Relaxed crystal structures

InNb4Te4Se4 (R3m), relaxed in r2SCAN+rVV10:
{"group": "R3m", "cell": {"a": 7.808, "c": 19.574}, "sites": [["In", "3a", 0, 0, 0], ["Nb", "3a", 0, 0, 0.3921], ["Nb", "9b", 0.2075, 0.7925, 0.1954], ["Te", "3a", 0, 0, 0.1371], ["Te", "9b", 0.1847, 0.8153, 0.9467], ["Se", "3a", 0, 0, 0.6259], ["Se", "9b", 0.1683, 0.8317, 0.4497]]}

Na3NbSe4 (P-421c), relaxed in r2SCAN+rVV10:
{"group": "P-42_1c", "cell": {"a": 7.317, "c": 7.558}, "sites": [["Na", "4d", 0, 0.5, 0.4302], ["Na", "2a", 0, 0, 0], ["Nb", "2b", 0, 0, 0.5], ["Se", "8e", 0.283, 0.3373, 0.1809]]}

KNa2NbS4 (P-421c), relaxed in r2SCAN+rVV10:
{"group": "P-42_1c", "cell": {"a": 6.954, "c": 7.958}, "sites": [["Na", "4d", 0, 0.5, 0.3904], ["K", "2a", 0, 0, 0], ["Nb", "2b", 0, 0, 0.5], ["S", "8e", 0.272, 0.3465, 0.1568]]}

KLi2NbS4 (I-42m), relaxed in r2SCAN+rVV10:
{"group": "I-42m", "cell": {"a": 6.685, "c": 8.325}, "sites": [["Li", "4d", 0, 0.5, 0.25], ["K", "2a", 0, 0, 0], ["Nb", "2b", 0, 0, 0.5], ["S", "8i", 0.3029, 0.3029, 0.1582]]}

KLi2NbS4 (I-42m), relaxed in HSEsol:
{"group": "I-42m", "cell": {"a": 6.626, "c": 8.386}, "sites": [["Li", "4d", 0, 0.5, 0.25], ["K", "2a", 0, 0, 0], ["Nb", "2b", 0, 0, 0.5], ["S", "8i", 0.3033, 0.3033, 0.1568]]}

K2AgNbS4 (Fddd), relaxed in r2SCAN+rVV10:
{"group": "Fddd", "origin": 2, "cell": {"a": 5.805, "b": 13.039, "c": 23.163}, "sites": [["Nb", "8a", 0.125, 0.125, 0.125], ["Ag", "8b", 0.125, 0.125, 0.625], ["K", "16g", 0.125, 0.125, 0.4465], ["S", "32h", 0.9038, 0.2306, 0.1819]]}

CsRbAgNbS4 (C2/c), relaxed in r2SCAN+rVV10:
{"group": "C2/c", "cell": {"a": 5.929, "b": 23.832, "c": 7.54, "beta": 114.51}, "sites": [["Cs", "4e", 0, 0.4454, 0.75], ["Rb", "4e", 0, 0.8055, 0.75], ["Ag", "4e", 0, 0.1308, 0.75], ["Nb", "4e", 0, 0.6294, 0.75], ["S", "8f", 0.8223, 0.9265, 0.4463], ["S", "8f", 0.6097, 0.8148, 0.0507]]}

CsKAgNbS4 (C2/c), no spin, relaxed in r2SCAN+rVV10:
{"group": "C2/c", "cell": {"a": 5.943, "b": 23.323, "c": 7.52, "beta": 116.2}, "sites": [["Cs", "4e", 0, 0.445, 0.75], ["K", "4e", 0, 0.806, 0.75], ["Ag", "4e", 0, 0.1369, 0.75], ["Nb", "4e", 0, 0.6332, 0.75], ["S", "8f", 0.8314, 0.9236, 0.4485], ["S", "8f", 0.5961, 0.8097, 0.0452]]}

CsKAgNbS4 (C2/c), relaxed in r2SCAN+rVV10:
{"group": "C2/c", "cell": {"a": 5.941, "b": 23.314, "c": 7.53, "beta": 116.29}, "sites": [["Cs", "4e", 0, 0.4448, 0.75], ["K", "4e", 0, 0.8059, 0.75], ["Ag", "4e", 0, 0.1363, 0.75], ["Nb", "4e", 0, 0.633, 0.75], ["S", "8f", 0.8315, 0.9239, 0.4487], ["S", "8f", 0.5966, 0.8099, 0.0458]]}

CsKAgNbS4 (C2/c), relaxed in r2SCAN:
{"group": "C2/c", "cell": {"a": 5.974, "b": 23.74, "c": 7.688, "beta": 116.33}, "sites": [["Cs", "4e", 0, 0.4451, 0.75], ["K", "4e", 0, 0.8046, 0.75], ["Ag", "4e", 0, 0.1355, 0.75], ["Nb", "4e", 0, 0.633, 0.75], ["S", "8f", 0.8296, 0.9227, 0.446], ["S", "8f", 0.5976, 0.8109, 0.0508]]}

CsKAgNbS4 (Fdd2), relaxed in r2SCAN+rVV10:
{"group": "Fdd2", "cell": {"a": 5.987, "b": 17.61, "c": 25.695}, "sites": [["Ag", "8a", 0, 0, 0], ["Nb", "8a", 0, 0, 0.506], ["Cs", "8a", 0, 0, 0.3416], ["K", "8a", 0, 0, 0.6593], ["S", "16b", 0.2268, 0.0686, 0.5596], ["S", "16b", 0.206, 0.9195, 0.4539]]}

CsKAgNbS4 (Fdd2), relaxed in r2SCAN+rVV10:
{"group": "Fdd2", "cell": {"a": 5.907, "b": 13.579, "c": 23.633}, "sites": [["Ag", "8a", 0, 0, 0], ["Nb", "8a", 0, 0, 0.5032], ["Cs", "8a", 0, 0, 0.3226], ["K", "8a", 0, 0, 0.6813], ["S", "16b", 0.2227, 0.9027, 0.5597], ["S", "16b", 0.2104, 0.1025, 0.4467]]}

CsKAgNbS4 (I-4), relaxed in r2SCAN+rVV10:
{"group": "I-4", "cell": {"a": 7.308, "c": 8.783}, "sites": [["Cs", "2a", 0, 0, 0], ["Nb", "2b", 0, 0, 0.5], ["Ag", "2c", 0, 0.5, 0.25], ["K", "2d", 0, 0.5, 0.75], ["S", "8g", 0.2894, 0.3491, 0.1456]]}
